Relaxed point defects in Ta5SiGe2 (I4/mcm)

Each is one defect in a periodic cell, named by the atoms that it adds and removes. Nearby atoms may have rearranged, and its site needn't be the most stable one. Unless it was free, the lattice is the bulk crystal's, which may come from another functional.

One interstitial O atom (Ge12OSi6Ta30), relaxed in r2SCAN with the lattice free:
49
Lattice="-0.0269 -10.1028 0 10.1028 0.0269 0 -5.0379 5.038 7.7126" pbc="T T T"
Ge 3.293 -8.392 0.026
Ta 5.732 -7.269 0.016
Ta 2.197 -0.728 0.016
Ge 6.691 -1.66 0.227
Si 5.016 -5.05 1.276
Ta -0.067 -5.032 1.27
Si -0.022 -0.012 1.276
Ta 4.997 0.033 1.283
Ge 1.626 -6.725 2.326
Ta 7.235 -5.766 2.537
Ge 8.358 -3.327 2.526
Ta 0.694 -2.231 2.537
Ge 6.678 -8.393 2.56
Ta -0.788 -7.929 2.576
Ta 4.234 -7.225 2.619
Ta 2.83 -4.311 2.576
Ta 5.756 -2.827 2.565
Ge 3.321 -1.674 2.56
Ta 7.857 -0.725 2.565
Ta 2.153 0.77 2.619
Ta -0.095 -5.004 3.837
Si 5.091 -5.014 3.82
Si -0.058 -0.087 3.82
Ta 5.029 0.002 3.851
O 1.089 -6.188 5.133
Ta 3.001 -5.752 5.133
Ta -2.842 -4.302 5.133
Ge 1.669 -3.331 5.133
Ta 4.299 -2.859 5.133
Ta -0.797 -2.257 5.133
Ge 6.707 -1.677 5.133
Ta 2.162 -0.757 5.133
Ta -2.213 0.705 5.133
Ge 3.367 1.664 5.133
Ta 0.68 2.003 5.133
Ta 5.788 2.869 5.133
Ge -1.741 3.335 5.133
Ta -0.095 -5.004 6.429
Si 5.091 -5.014 6.445
Si -0.058 -0.087 6.445
Ta 5.029 0.002 6.414
Ta 2.153 0.77 7.646
Ta 4.26 2.878 7.646
Ta 2.83 -4.311 7.69
Ta -4.347 -2.853 7.7
Ge 3.321 -1.674 7.706
Ta -2.245 -0.752 7.7
Ge -3.398 1.683 7.706
Ta -0.761 2.174 7.69
